Relaxed surfaces of InAl3Sb4 (P-43m)

Miller indices refer to the conventional cell with roughly a = 6.3 Å. A slab's termination, or an adsorbate's site, needn't be the most stable one. Unless it was free, the lattice is the bulk crystal's, which may come from another functional.

A (100) slab (6 Al, 2 In and 8 Sb atoms), relaxed in r2SCAN+rVV10 with the first 6 atoms held:
16
Lattice="6.2446 0 0 0 6.2446 0 0 0 26.8292" pbc="T T F"
Sb 4.632 1.613 11.802
Sb 1.613 4.632 11.802
In 0 0 13.415
Al 3.122 3.122 13.415
Sb 1.613 1.613 15.027
Sb 4.632 4.632 15.027
In 0 0 8.425
Sb 1.87 1.87 8.671
Sb 4.375 4.375 8.671
Al 3.122 0 10.264
Al 0 3.122 10.264
Al 3.122 0 16.584
Al 0 3.122 16.584
Al 3.122 3.122 17.707
Sb 4.884 1.36 18.189
Sb 1.36 4.884 18.189

A (320) slab (18 Al, 6 In and 24 Sb atoms), relaxed in r2SCAN+rVV10 with the first 22 atoms held:
48
Lattice="6.2446 0 0 0 22.5153 0 0 0 26.4636" pbc="T T F"
Sb 1.613 8.212 11.138
Sb 4.632 19.556 11.081
Al 3.122 10.392 11.5
Al 0 21.649 11.5
Sb 4.632 1.228 11.919
Sb 1.613 12.571 11.861
In 0 3.464 12.366
Al 3.122 14.722 12.366
Sb 4.632 5.7 12.813
Sb 1.613 16.872 12.87
Al 0 7.794 13.232
Al 3.122 19.051 13.232
Sb 1.613 21.231 13.593
Sb 4.632 9.887 13.651
Al 3.122 0.866 14.098
In 0 12.124 14.098
Sb 4.632 14.36 14.545
Sb 1.613 3.017 14.602
Al 3.122 5.196 14.964
Al 0 16.453 14.964
Sb 1.613 7.375 15.325
Sb 4.632 18.547 15.382
Sb 4.301 2.368 7.46
Sb 4.372 6.5 8.205
In 6.232 0.698 8.327
Al 5.696 4.301 8.661
Sb 4.333 10.963 9.154
In 5.786 8.61 9.357
Sb 1.873 21.678 9.475
Al 3.047 1.61 9.773
Sb 4.322 15.04 9.961
Sb 1.631 3.888 10.115
Al 5.713 12.844 10.349
Al 3.174 6.079 10.579
In 5.79 17.086 11.064
Al 2.665 9.721 15.338
In 0.084 20.737 15.927
Al 2.587 13.963 16.162
Sb 4.618 0.521 16.281
Sb 1.393 11.653 16.574
Al 6.165 2.744 16.69
Al 2.636 18.158 17.042
Sb 4.803 5.019 17.111
Sb 1.246 15.935 17.303
Al 3.159 3.078 17.464
Al 2.507 22.465 17.82
Sb 1.457 20.134 18.36
Sb 1.295 2.023 18.917

A (310) slab (18 Al, 6 In and 24 Sb atoms), relaxed in r2SCAN+rVV10 with the first 24 atoms held:
48
Lattice="6.2446 0 0 0 19.7472 0 0 0 29.1504" pbc="T T F"
Al 3.122 4.937 12.107
Sb 4.632 9.939 12.139
Al 3.122 14.81 12.107
Sb 4.632 19.682 12.074
Sb 1.613 16.818 13.029
In 0 1.975 13.094
Al 0 11.848 13.094
Sb 1.613 6.879 13.159
Sb 4.632 13.758 14.049
Sb 4.632 4.015 14.114
Al 3.122 8.886 14.082
Al 3.122 18.76 14.082
Sb 1.613 10.894 15.004
Sb 1.613 0.955 15.134
Al 0 5.924 15.069
In 0 15.798 15.069
Sb 4.632 7.834 16.024
Al 3.122 2.962 16.056
Al 3.122 12.836 16.056
Sb 4.632 17.838 16.089
Al 0 0 17.044
Sb 1.613 4.969 16.978
In 0 9.874 17.044
Sb 1.613 14.778 17.109
Sb 4.226 2.204 8.049
In 6.145 0.374 8.427
Sb 1.789 18.371 9.152
Al 5.653 3.722 9.732
Sb 4.295 5.937 9.874
Sb 4.374 16.015 9.99
Al 3.025 0.856 10.121
In 0.037 14.161 10.387
Sb 1.6 2.97 11.015
Al 6.195 17.712 11.103
Sb 1.939 12.47 11.21
In 5.833 7.591 11.464
Al 2.684 7.207 17.601
Sb 4.94 2.232 17.997
Sb 4.571 11.959 18.098
Al 3.117 16.857 18.078
Al 3.149 0.475 18.346
Al 6.138 13.99 19.059
Sb 1.335 18.622 19.15
Sb 1.339 8.679 19.308
Al 2.427 11.04 19.421
Al 3.061 14.141 19.739
Sb 4.754 16.051 20.091
Sb 1.28 12.78 21.039

A (310) slab (27 Al, 9 In and 36 Sb atoms), relaxed in r2SCAN+rVV10 with the first 24 atoms held:
72
Lattice="6.2446 0 0 0 19.7472 0 0 0 35.0746" pbc="T T F"
Sb 1.613 10.894 15.004
Sb 1.613 0.955 15.134
Al 0 5.924 15.069
In 0 15.798 15.069
Sb 4.632 7.834 16.024
Al 3.122 2.962 16.056
Al 3.122 12.836 16.056
Sb 4.632 17.838 16.089
Al 0 0 17.044
Sb 1.613 4.969 16.978
In 0 9.874 17.044
Sb 1.613 14.778 17.109
Sb 4.632 1.91 17.998
Al 3.122 6.912 18.031
Al 3.122 16.785 18.031
Sb 4.632 11.913 18.064
In 0 3.949 19.018
Al 0 13.823 19.018
Sb 1.613 18.792 18.953
Sb 1.613 8.854 19.083
Al 3.122 0.987 20.006
Sb 4.632 5.989 20.038
Al 3.122 10.861 20.006
Sb 4.632 15.733 19.973
Sb 4.181 2.268 8.102
In 6.1 0.43 8.458
Sb 1.749 18.417 9.148
Al 5.647 3.769 9.764
Sb 4.362 6.025 9.89
Sb 4.335 16.055 9.989
Al 2.98 0.885 10.154
In 6.237 14.207 10.378
Sb 1.561 2.99 11.077
Sb 1.91 12.486 11.109
Al 6.184 17.721 11.112
In 5.804 7.739 11.553
Sb 4.497 10.133 11.948
Al 3.112 5.002 12.037
Al 3.114 14.759 12.084
Sb 4.6 19.681 12.084
Al 0.055 11.798 13.036
Sb 1.599 16.792 13.023
In 6.182 1.98 13.151
Sb 1.658 6.93 13.184
Al 3.235 8.99 14.03
Sb 4.665 13.735 14.04
Sb 4.579 4.053 14.092
Al 3.099 18.734 14.086
Sb 1.526 12.801 20.965
In 6.209 17.811 20.991
Sb 1.669 2.952 21.091
Al 0.113 7.777 21.059
Sb 4.67 9.746 21.903
Al 3.063 14.759 21.889
Sb 4.608 0.112 22.019
Al 3.201 5.014 22.075
Al 6.244 2.026 23.018
Sb 1.622 16.72 23.019
In 0.015 11.713 23.12
Sb 1.394 6.708 23.17
Al 2.666 8.978 23.455
Sb 4.55 13.882 23.927
Al 3.082 2.368 24.024
Sb 4.9 4.165 24.038
Al 3.089 18.823 23.994
Al 6.096 15.905 24.922
Sb 1.328 0.834 25.086
Sb 1.482 10.536 25.255
Al 2.45 12.961 25.311
Al 3.001 16.078 25.634
Sb 4.728 17.962 25.985
Sb 1.23 14.67 26.903

A (311) slab (18 Al, 6 In and 24 Sb atoms), relaxed in r2SCAN+rVV10 with the first 16 atoms held:
48
Lattice="8.8312 0 0 4.4156 14.6449 0 0 0 24.3025" pbc="T T F"
Al 2.208 5.991 10.936
Al 6.623 5.991 10.936
Al 4.416 13.314 10.936
In 8.831 13.314 10.936
Sb 4.416 1.419 11.422
Sb 6.696 8.632 11.36
Sb 10.966 8.632 11.36
Sb 8.831 1.287 11.484
Al 2.208 1.997 12.818
Al 6.623 1.997 12.818
In 4.416 9.319 12.818
Al 8.831 9.319 12.818
Sb 2.281 4.638 13.243
Sb 6.551 4.638 13.243
Sb 4.416 12.07 13.305
Sb 8.831 11.938 13.367
In 4.442 4.626 6.441
Sb 2.343 2.27 7.433
Sb 6.514 2.256 7.42
Sb 8.84 9.586 7.37
Sb 4.425 8.662 7.934
Al 7.564 14.505 7.992
Al 10.108 14.501 7.994
In 8.837 2.6 8.946
Al 11.091 9.948 8.881
Al 6.587 9.954 8.878
Al 4.435 2.795 9.112
Al 8.833 8.024 9.413
Sb 4.421 5.578 9.465
Sb 6.486 12.597 9.477
Sb 11.177 12.591 9.483
Sb 8.825 5.383 9.582
In 8.852 5.042 14.796
Al 4.346 5.241 14.793
Al 6.66 12.442 14.761
Al 11.003 12.584 14.779
Sb 2.276 0.463 15.048
Sb 8.837 7.859 15.108
Sb 6.784 0.684 15.201
Sb 4.419 7.976 15.422
Al 6.749 9.144 16.04
Al 10.925 9.16 16.029
Al 9.082 1.747 16.06
In 4.424 1.847 16.174
Sb 7.357 11.422 17.188
Sb 10.307 11.445 17.164
Sb 9.592 3.973 17.344
Sb 3.661 4.258 17.279

A (311) slab (18 Al, 6 In and 24 Sb atoms), relaxed in r2SCAN+rVV10 with the first 16 atoms held:
48
Lattice="8.8312 0 0 4.4156 14.6449 0 0 0 24.3025" pbc="T T F"
Al 2.208 5.991 10.936
Al 6.623 5.991 10.936
Al 4.416 13.314 10.936
In 8.831 13.314 10.936
Sb 4.416 1.419 11.422
Sb 6.696 8.632 11.36
Sb 10.966 8.632 11.36
Sb 8.831 1.287 11.484
Al 2.208 1.997 12.818
Al 6.623 1.997 12.818
In 4.416 9.319 12.818
Al 8.831 9.319 12.818
Sb 2.281 4.638 13.243
Sb 6.551 4.638 13.243
Sb 4.416 12.07 13.305
Sb 8.831 11.938 13.367
Sb 6.536 2.165 7.328
Sb 2.321 2.191 7.364
Sb 8.879 9.603 7.42
Sb 4.383 9.691 7.408
In 5.367 7.159 7.785
Al 8.064 7.221 7.983
Al 10.141 14.44 7.978
Al 7.557 14.459 7.966
In 8.826 2.482 8.891
Al 4.448 2.64 8.949
Al 6.633 9.96 8.907
Al 11.049 9.883 8.954
Sb 11.154 12.542 9.52
Sb 6.511 12.579 9.51
Sb 4.397 5.256 9.62
Sb 8.852 5.289 9.606
In 8.853 5.024 14.802
Al 4.347 5.255 14.788
Al 6.663 12.439 14.768
Al 11 12.582 14.786
Sb 2.266 0.464 15.064
Sb 8.84 7.851 15.11
Sb 6.782 0.69 15.219
Sb 4.424 7.997 15.395
Al 9.081 1.752 16.089
Al 6.76 9.137 16.067
Al 10.92 9.154 16.057
In 4.418 1.837 16.177
Sb 7.358 11.42 17.204
Sb 10.311 11.445 17.182
Sb 3.675 4.255 17.269
Sb 9.607 3.985 17.36
